Relaxed structures from a DFT study of interstitial La at the 30° Shockley partial in Si (Fd-3m)

They can include metastable forms and reference structures, such as a clean host or a free molecule. Learned potentials proposed many of the starting structures, and made any amorphous part.

The defect in the perfect supercell (LaSi576, charge +3), relaxed in r2SCAN:
577
Lattice="20.0042 -18.8602 0 20.0042 18.8602 0 0 0 15.3993" pbc="T T T"
Si 20.023 -16.487 0.013
Si 22.245 -15.706 0.006
Si 15.557 -13.326 0.009
Si 22.234 -13.35 0.004
Si 17.786 -12.558 0.006
Si 24.457 -12.57 0.004
Si 11.11 -10.2 0.003
Si 17.783 -10.203 0.003
Si 24.448 -10.214 0.003
Si 13.334 -9.421 0.002
Si 20.006 -9.423 0.003
Si 26.671 -9.434 0.004
Si 13.337 -7.065 0.001
Si 20.002 -7.068 0.002
Si 26.662 -7.078 0.003
Si 8.893 -6.282 0.001
Si 15.559 -6.283 0.002
Si 22.225 -6.286 0.002
Si 28.884 -6.296 0.006
Si 8.897 -3.927 0.002
Si 15.559 -3.928 0.001
Si 22.22 -3.931 0.001
Si 28.863 -3.939 0.009
Si 31.081 -3.151 0.03
Si 4.468 -3.144 0.007
Si 11.119 -3.143 0.002
Si 17.78 -3.144 0.001
Si 24.441 -3.145 0.002
Si 4.477 -0.788 0.016
Si 11.119 -0.787 0.002
Si 17.779 -0.789 0.001
Si 24.433 -0.789 0.003
Si 31.042 -0.794 0.024
Si 0.042 0.018 0.02
Si 6.693 0.003 0.007
Si 13.341 -0.004 0.002
Si 20 -0.005 0
Si 26.65 0.004 0.007
Si 6.678 2.359 0.004
Si 13.338 2.351 0.002
Si 20.003 2.351 0.001
Si 26.659 2.361 0.003
Si 33.322 2.432 0.024
Si 8.899 3.141 0.003
Si 15.56 3.133 0.002
Si 22.223 3.139 0.001
Si 28.877 3.155 0.007
Si 35.558 3.181 0.03
Si 8.893 5.497 0.003
Si 15.56 5.488 0.004
Si 22.227 5.495 0.002
Si 28.887 5.512 0.003
Si 11.115 6.276 0.004
Si 17.786 6.261 0.007
Si 24.447 6.286 0.001
Si 31.106 6.306 0.007
Si 11.109 8.632 0.004
Si 17.794 8.613 0.016
Si 24.453 8.642 0.002
Si 13.333 9.407 0.006
Si 20.013 9.408 0.006
Si 26.672 9.432 0.001
Si 13.328 11.764 0.013
Si 20.023 11.764 0.017
Si 26.678 11.788 0.002
Si 15.556 12.527 0.02
Si 22.24 12.564 0.005
Si 22.255 14.921 0.017
Si 17.791 15.71 0.009
Si 35.583 -3.976 0.067
Si 37.836 -0.789 0.067
Si 33.216 0.088 0.185
Si 18.902 -15.703 1.932
Si 25.565 -13.358 1.928
Si 18.898 -13.346 1.929
Si 14.441 -12.551 1.933
Si 21.121 -12.566 1.928
Si 14.446 -10.197 1.928
Si 21.115 -10.21 1.927
Si 27.781 -10.22 1.928
Si 9.997 -9.417 1.925
Si 16.671 -9.421 1.928
Si 23.338 -9.429 1.927
Si 10.003 -7.064 1.926
Si 16.67 -7.066 1.927
Si 23.332 -7.074 1.927
Si 29.997 -7.083 1.929
Si 12.226 -6.282 1.926
Si 18.892 -6.284 1.927
Si 25.553 -6.29 1.928
Si 32.22 -6.301 1.932
Si 5.572 -3.933 1.932
Si 12.229 -3.926 1.926
Si 18.889 -3.929 1.926
Si 25.543 -3.934 1.928
Si 32.214 -3.944 1.936
Si 7.791 -3.142 1.929
Si 14.45 -3.144 1.926
Si 21.11 -3.146 1.925
Si 27.761 -3.145 1.933
Si 1.14 -0.789 1.94
Si 7.796 -0.786 1.93
Si 14.45 -0.788 1.926
Si 21.106 -0.79 1.925
Si 27.747 -0.789 1.935
Si 3.358 0.005 1.932
Si 10.015 -0.001 1.928
Si 16.671 -0.005 1.926
Si 23.324 -0.001 1.925
Si 29.959 0.011 1.95
Si 3.347 2.361 1.93
Si 10.008 2.355 1.928
Si 16.671 2.35 1.927
Si 23.331 2.355 1.926
Si 29.989 2.369 1.93
Si 36.683 2.377 1.936
Si 5.568 3.146 1.928
Si 12.229 3.137 1.927
Si 18.894 3.13 1.928
Si 25.549 3.147 1.927
Si 32.203 3.184 1.95
Si 12.226 5.493 1.928
Si 18.898 5.484 1.93
Si 25.556 5.503 1.926
Si 32.219 5.536 1.935
Si 7.783 6.284 1.928
Si 14.449 6.273 1.928
Si 21.117 6.276 1.928
Si 27.775 6.294 1.926
Si 14.449 8.629 1.93
Si 21.124 8.632 1.931
Si 27.783 8.65 1.926
Si 9.999 9.421 1.928
Si 16.674 9.405 1.931
Si 23.343 9.424 1.928
Si 16.683 11.76 1.94
Si 23.349 11.781 1.93
Si 18.899 12.561 1.929
Si 25.569 12.572 1.928
Si 18.908 14.92 1.934
Si 21.129 15.715 1.929
Si 34.433 -3.152 1.951
Si 34.463 -0.794 1.969
Si 36.676 0.021 1.95
Si 20.016 -16.496 3.851
Si 22.238 -15.71 3.852
Si 22.232 -13.354 3.851
Si 15.559 -13.34 3.851
Si 17.784 -12.562 3.851
Si 24.455 -12.571 3.852
Si 11.108 -10.192 3.851
Si 17.782 -10.206 3.851
Si 24.448 -10.216 3.851
Si 13.332 -9.416 3.851
Si 20.005 -9.425 3.851
Si 26.671 -9.433 3.851
Si 13.336 -7.062 3.851
Si 20.001 -7.07 3.851
Si 26.664 -7.077 3.851
Si 8.894 -6.283 3.852
Si 15.559 -6.282 3.851
Si 22.223 -6.287 3.851
Si 28.886 -6.293 3.852
Si 8.9 -3.928 3.852
Si 15.559 -3.927 3.852
Si 22.216 -3.932 3.851
Si 28.877 -3.937 3.851
Si 35.572 -3.945 3.851
Si 4.457 -3.144 3.852
Si 11.121 -3.143 3.852
Si 17.781 -3.144 3.851
Si 24.435 -3.145 3.851
Si 31.097 -3.147 3.851
Si 4.467 -0.787 3.852
Si 11.123 -0.787 3.852
Si 17.779 -0.789 3.851
Si 24.425 -0.789 3.851
Si 31.099 -0.79 3.852
Si 37.803 -0.789 3.851
Si 0.015 0.008 3.851
Si 6.686 0.002 3.852
Si 13.343 -0.003 3.852
Si 20 -0.007 3.851
Si 26.638 0.005 3.851
Si 33.318 0.015 3.851
Si 20.003 2.347 3.852
Si 6.677 2.358 3.852
Si 13.339 2.352 3.852
Si 26.657 2.362 3.851
Si 33.338 2.376 3.851
Si 8.899 3.142 3.852
Si 15.561 3.134 3.852
Si 22.223 3.138 3.851
Si 28.876 3.156 3.851
Si 35.559 3.164 3.851
Si 8.893 5.498 3.852
Si 15.562 5.49 3.852
Si 22.228 5.493 3.852
Si 28.886 5.513 3.851
Si 11.116 6.279 3.852
Si 17.785 6.269 3.852
Si 24.447 6.285 3.851
Si 31.101 6.316 3.851
Si 11.112 8.636 3.851
Si 17.791 8.624 3.851
Si 24.454 8.641 3.851
Si 13.335 9.416 3.851
Si 20.009 9.419 3.851
Si 26.673 9.432 3.851
Si 13.334 11.773 3.851
Si 20.015 11.777 3.851
Si 26.679 11.787 3.852
Si 15.557 12.556 3.851
Si 22.235 12.568 3.851
Si 22.24 14.924 3.851
Si 17.786 15.714 3.852
Si 34.463 -0.794 5.733
Si 18.902 -15.703 5.771
Si 25.565 -13.358 5.775
Si 18.898 -13.346 5.774
Si 14.441 -12.551 5.769
Si 21.121 -12.566 5.775
Si 14.446 -10.197 5.774
Si 21.115 -10.21 5.775
Si 27.781 -10.22 5.775
Si 9.997 -9.417 5.777
Si 16.671 -9.421 5.775
Si 23.338 -9.429 5.775
Si 10.003 -7.063 5.777
Si 16.67 -7.066 5.776
Si 23.332 -7.074 5.776
Si 29.997 -7.083 5.774
Si 12.226 -6.282 5.777
Si 18.892 -6.284 5.776
Si 25.553 -6.29 5.775
Si 32.22 -6.301 5.771
Si 5.572 -3.933 5.772
Si 12.229 -3.927 5.777
Si 18.889 -3.929 5.777
Si 25.543 -3.934 5.774
Si 32.214 -3.944 5.766
Si 34.433 -3.152 5.752
Si 7.791 -3.142 5.775
Si 14.45 -3.144 5.777
Si 21.11 -3.145 5.777
Si 27.761 -3.145 5.769
Si 1.14 -0.788 5.763
Si 7.796 -0.786 5.773
Si 14.45 -0.788 5.777
Si 21.106 -0.79 5.777
Si 27.747 -0.789 5.768
Si 3.358 0.005 5.771
Si 10.015 -0.001 5.775
Si 16.671 -0.005 5.777
Si 23.324 -0.001 5.777
Si 29.959 0.01 5.753
Si 36.676 0.021 5.752
Si 3.347 2.362 5.773
Si 10.008 2.355 5.776
Si 16.671 2.35 5.776
Si 23.331 2.355 5.777
Si 29.989 2.369 5.773
Si 36.683 2.376 5.766
Si 5.569 3.146 5.775
Si 12.229 3.137 5.776
Si 18.894 3.13 5.775
Si 25.549 3.147 5.776
Si 32.203 3.185 5.753
Si 12.226 5.493 5.775
Si 18.898 5.484 5.773
Si 25.556 5.503 5.777
Si 32.219 5.536 5.768
Si 7.783 6.284 5.776
Si 14.449 6.273 5.775
Si 21.117 6.276 5.775
Si 27.775 6.294 5.776
Si 14.449 8.629 5.773
Si 21.124 8.632 5.772
Si 27.783 8.65 5.777
Si 9.999 9.421 5.775
Si 16.674 9.405 5.771
Si 23.343 9.424 5.775
Si 16.683 11.76 5.763
Si 23.349 11.781 5.773
Si 18.899 12.561 5.774
Si 25.569 12.572 5.775
Si 18.908 14.92 5.77
Si 21.129 15.715 5.774
Si 33.215 0.088 7.516
Si 35.583 -3.976 7.635
Si 37.836 -0.789 7.636
Si 20.023 -16.487 7.69
Si 22.245 -15.706 7.696
Si 15.557 -13.326 7.694
Si 22.234 -13.35 7.698
Si 17.786 -12.558 7.697
Si 24.457 -12.57 7.7
Si 11.11 -10.2 7.7
Si 17.783 -10.203 7.7
Si 24.448 -10.214 7.7
Si 13.334 -9.421 7.701
Si 20.006 -9.423 7.7
Si 26.67 -9.434 7.699
Si 13.337 -7.065 7.702
Si 20.002 -7.068 7.701
Si 26.662 -7.078 7.7
Si 8.893 -6.282 7.702
Si 15.559 -6.283 7.701
Si 22.224 -6.286 7.701
Si 28.884 -6.296 7.697
Si 8.897 -3.927 7.701
Si 15.559 -3.928 7.702
Si 22.22 -3.931 7.702
Si 28.863 -3.938 7.693
Si 31.081 -3.151 7.672
Si 4.469 -3.144 7.697
Si 11.119 -3.143 7.702
Si 17.78 -3.144 7.702
Si 24.441 -3.145 7.701
Si 4.477 -0.788 7.687
Si 11.119 -0.787 7.701
Si 17.779 -0.789 7.702
Si 24.433 -0.789 7.7
Si 31.041 -0.794 7.679
Si 0.042 0.018 7.683
Si 6.693 0.003 7.696
Si 13.34 -0.004 7.701
Si 20 -0.005 7.702
Si 26.65 0.004 7.696
Si 6.678 2.359 7.699
Si 13.338 2.352 7.701
Si 20.003 2.351 7.702
Si 26.659 2.361 7.7
Si 33.322 2.432 7.679
Si 8.899 3.141 7.7
Si 15.56 3.133 7.701
Si 22.223 3.139 7.702
Si 28.877 3.155 7.696
Si 35.558 3.181 7.672
Si 8.892 5.497 7.7
Si 15.56 5.488 7.699
Si 22.227 5.495 7.701
Si 28.887 5.512 7.7
Si 11.115 6.276 7.7
Si 17.786 6.261 7.697
Si 24.447 6.286 7.701
Si 31.106 6.306 7.696
Si 11.109 8.632 7.698
Si 17.794 8.613 7.687
Si 24.453 8.642 7.701
Si 13.333 9.408 7.696
Si 20.012 9.408 7.696
Si 26.672 9.432 7.701
Si 13.328 11.764 7.689
Si 20.023 11.764 7.686
Si 26.678 11.788 7.701
Si 15.556 12.527 7.683
Si 22.24 12.564 7.698
Si 22.256 14.922 7.686
Si 17.791 15.71 7.694
Si 34.305 -0.681 9.383
Si 34.37 -3.257 9.495
Si 36.754 0.115 9.495
Si 18.927 -15.682 9.614
Si 25.565 -13.357 9.624
Si 18.905 -13.328 9.624
Si 14.444 -12.559 9.624
Si 21.13 -12.557 9.624
Si 14.447 -10.202 9.626
Si 21.119 -10.203 9.625
Si 27.776 -10.224 9.625
Si 9.999 -9.422 9.626
Si 16.671 -9.422 9.626
Si 23.342 -9.425 9.625
Si 10.004 -7.066 9.626
Si 16.67 -7.066 9.626
Si 23.334 -7.07 9.626
Si 29.983 -7.094 9.624
Si 12.226 -6.283 9.626
Si 18.892 -6.285 9.626
Si 25.556 -6.288 9.625
Si 32.209 -6.331 9.613
Si 32.152 -3.974 9.604
Si 5.571 -3.932 9.624
Si 12.227 -3.927 9.626
Si 18.89 -3.929 9.626
Si 25.549 -3.932 9.626
Si 7.79 -3.142 9.626
Si 14.449 -3.144 9.626
Si 21.112 -3.145 9.626
Si 27.77 -3.144 9.624
Si 1.177 -0.794 9.582
Si 7.791 -0.787 9.625
Si 14.449 -0.788 9.626
Si 21.109 -0.789 9.626
Si 27.751 -0.788 9.621
Si 3.387 0.008 9.612
Si 10.011 -0.002 9.626
Si 16.67 -0.004 9.627
Si 23.329 -0.001 9.626
Si 29.963 0.018 9.61
Si 3.35 2.366 9.62
Si 10.005 2.354 9.626
Si 16.67 2.351 9.626
Si 23.332 2.355 9.626
Si 29.984 2.374 9.623
Si 36.691 2.446 9.605
Si 5.572 3.147 9.624
Si 12.228 3.135 9.626
Si 18.893 3.134 9.626
Si 25.552 3.146 9.626
Si 32.197 3.179 9.61
Si 12.224 5.49 9.625
Si 18.896 5.489 9.626
Si 25.557 5.502 9.626
Si 32.22 5.533 9.621
Si 7.783 6.281 9.625
Si 14.448 6.268 9.625
Si 21.117 6.276 9.626
Si 27.777 6.293 9.625
Si 14.445 8.624 9.621
Si 21.123 8.632 9.624
Si 27.783 8.649 9.626
Si 9.995 9.41 9.623
Si 16.68 9.376 9.612
Si 23.343 9.424 9.626
Si 16.7 11.726 9.582
Si 23.349 11.78 9.624
Si 18.916 12.528 9.618
Si 25.569 12.572 9.626
Si 18.957 14.885 9.575
Si 21.165 15.709 9.618
Si 20.041 -16.432 11.551
Si 22.27 -15.682 11.551
Si 15.559 -13.337 11.551
Si 22.244 -13.331 11.551
Si 17.786 -12.56 11.551
Si 24.467 -12.561 11.551
Si 11.111 -10.202 11.551
Si 17.782 -10.204 11.551
Si 24.453 -10.207 11.551
Si 13.334 -9.421 11.551
Si 20.007 -9.424 11.551
Si 26.675 -9.43 11.551
Si 13.337 -7.066 11.551
Si 20.002 -7.068 11.551
Si 26.664 -7.074 11.551
Si 8.894 -6.283 11.551
Si 15.559 -6.284 11.551
Si 22.225 -6.286 11.551
Si 28.887 -6.294 11.551
Si 8.897 -3.928 11.551
Si 15.559 -3.928 11.551
Si 22.22 -3.931 11.551
Si 28.875 -3.936 11.551
Si 4.467 -3.146 11.551
Si 11.118 -3.143 11.551
Si 17.781 -3.144 11.551
Si 24.441 -3.144 11.551
Si 31.1 -3.149 11.551
La 35.572 -1.579 11.55
Si 4.466 -0.789 11.551
Si 11.119 -0.787 11.551
Si 17.779 -0.789 11.551
Si 24.436 -0.788 11.551
Si 31.03 -0.788 11.551
Si 38.083 -0.679 11.55
Si 6.685 0 11.551
Si 13.34 -0.003 11.551
Si 20.001 -0.005 11.551
Si 26.654 0.004 11.551
Si 0.239 0.085 11.551
Si 33.186 0.11 11.55
Si 6.674 2.356 11.551
Si 13.338 2.352 11.551
Si 20.003 2.351 11.551
Si 26.659 2.36 11.551
Si 33.313 2.442 11.551
Si 8.896 3.136 11.551
Si 15.56 3.134 11.551
Si 22.223 3.139 11.551
Si 28.878 3.155 11.551
Si 35.562 3.163 11.551
Si 8.886 5.491 11.551
Si 15.56 5.49 11.551
Si 22.227 5.495 11.551
Si 28.888 5.511 11.551
Si 11.109 6.264 11.551
Si 17.784 6.268 11.551
Si 24.447 6.285 11.551
Si 31.107 6.302 11.551
Si 11.094 8.616 11.551
Si 17.791 8.623 11.551
Si 24.453 8.641 11.551
Si 13.319 9.377 11.551
Si 20.013 9.409 11.551
Si 26.673 9.431 11.551
Si 13.282 11.728 11.551
Si 20.025 11.765 11.551
Si 26.678 11.787 11.551
Si 15.559 12.318 11.551
Si 22.242 12.562 11.551
Si 15.558 14.614 11.551
Si 22.254 14.918 11.551
Si 17.943 15.602 11.551
Si 18.927 -15.682 13.489
Si 25.565 -13.357 13.478
Si 18.905 -13.328 13.478
Si 14.444 -12.559 13.477
Si 21.131 -12.557 13.478
Si 14.447 -10.202 13.475
Si 21.119 -10.203 13.477
Si 27.776 -10.224 13.477
Si 9.999 -9.422 13.476
Si 16.671 -9.422 13.476
Si 23.342 -9.425 13.477
Si 10.004 -7.066 13.476
Si 16.67 -7.066 13.476
Si 23.334 -7.07 13.476
Si 29.983 -7.094 13.478
Si 12.226 -6.283 13.476
Si 18.892 -6.285 13.476
Si 25.556 -6.288 13.477
Si 32.209 -6.331 13.489
Si 32.152 -3.974 13.497
Si 5.571 -3.933 13.479
Si 12.228 -3.927 13.476
Si 18.89 -3.929 13.476
Si 25.549 -3.932 13.475
Si 7.79 -3.142 13.477
Si 14.449 -3.144 13.476
Si 21.112 -3.145 13.476
Si 27.77 -3.145 13.478
Si 1.177 -0.794 13.52
Si 7.791 -0.787 13.477
Si 14.449 -0.788 13.476
Si 21.109 -0.789 13.475
Si 27.751 -0.788 13.481
Si 3.387 0.008 13.49
Si 10.011 -0.002 13.476
Si 16.67 -0.004 13.475
Si 23.329 -0.001 13.476
Si 29.962 0.018 13.492
Si 3.35 2.366 13.482
Si 10.005 2.354 13.477
Si 16.67 2.351 13.476
Si 23.332 2.355 13.476
Si 29.984 2.373 13.479
Si 36.69 2.445 13.497
Si 5.572 3.147 13.478
Si 12.228 3.135 13.477
Si 18.893 3.134 13.476
Si 25.552 3.146 13.476
Si 32.197 3.179 13.492
Si 12.224 5.49 13.478
Si 18.896 5.489 13.477
Si 25.557 5.502 13.476
Si 32.22 5.533 13.481
Si 7.783 6.281 13.477
Si 14.448 6.268 13.478
Si 21.117 6.276 13.476
Si 27.777 6.293 13.476
Si 14.445 8.623 13.481
Si 21.123 8.632 13.478
Si 27.783 8.649 13.476
Si 9.995 9.41 13.479
Si 16.68 9.376 13.49
Si 23.343 9.424 13.476
Si 16.7 11.726 13.52
Si 23.349 11.78 13.478
Si 18.916 12.528 13.484
Si 25.569 12.572 13.476
Si 18.956 14.885 13.527
Si 21.165 15.709 13.484
Si 34.37 -3.257 13.606
Si 36.754 0.115 13.606
Si 34.304 -0.682 13.718
